Relaxed crystal structures

KAu5 (P6/mmm), relaxed in PBE:
{"group": "P6/mmm", "cell": {"a": 5.811, "c": 4.535}, "sites": [["K", "1a", 0, 0, 0], ["Au", "2c", "1/3", "2/3", 0], ["Au", "3g", 0.5, 0, 0.5]]}

BaAg5 (P6/mmm), relaxed in PBE:
{"group": "P6/mmm", "cell": {"a": 5.896, "c": 4.66}, "sites": [["Ba", "1a", 0, 0, 0], ["Ag", "2c", "1/3", "2/3", 0], ["Ag", "3g", 0.5, 0, 0.5]]}

CsPt2Ag3 (P6/mmm), relaxed in PBE:
{"group": "P6/mmm", "cell": {"a": 6.054, "c": 4.299}, "sites": [["Cs", "1a", 0, 0, 0], ["Pt", "2c", "1/3", "2/3", 0], ["Ag", "3g", 0.5, 0, 0.5]]}

CsPt3Ag2 (P6/mmm), relaxed in PBE:
{"group": "P6/mmm", "cell": {"a": 5.635, "c": 4.605}, "sites": [["Cs", "1a", 0, 0, 0], ["Ag", "2c", "1/3", "2/3", 0], ["Pt", "3g", 0.5, 0, 0.5]]}

LaRh3B2 (P6/mmm), relaxed in PBE:
{"group": "P6/mmm", "cell": {"a": 5.507, "c": 3.153}, "sites": [["La", "1a", 0, 0, 0], ["B", "2c", "1/3", "2/3", 0], ["Rh", "3g", 0.5, 0, 0.5]]}

Ba2Rh9B6 (P6/mmm), relaxed in PBE:
{"group": "P6/mmm", "cell": {"a": 5.792, "c": 8.462}, "sites": [["Ba", "2e", 0, 0, 0.2866], ["B", "2c", "1/3", "2/3", 0], ["B", "4h", "1/3", "2/3", 0.3331], ["Rh", "3g", 0.5, 0, 0.5], ["Rh", "6i", 0.5, 0, 0.1633]]}
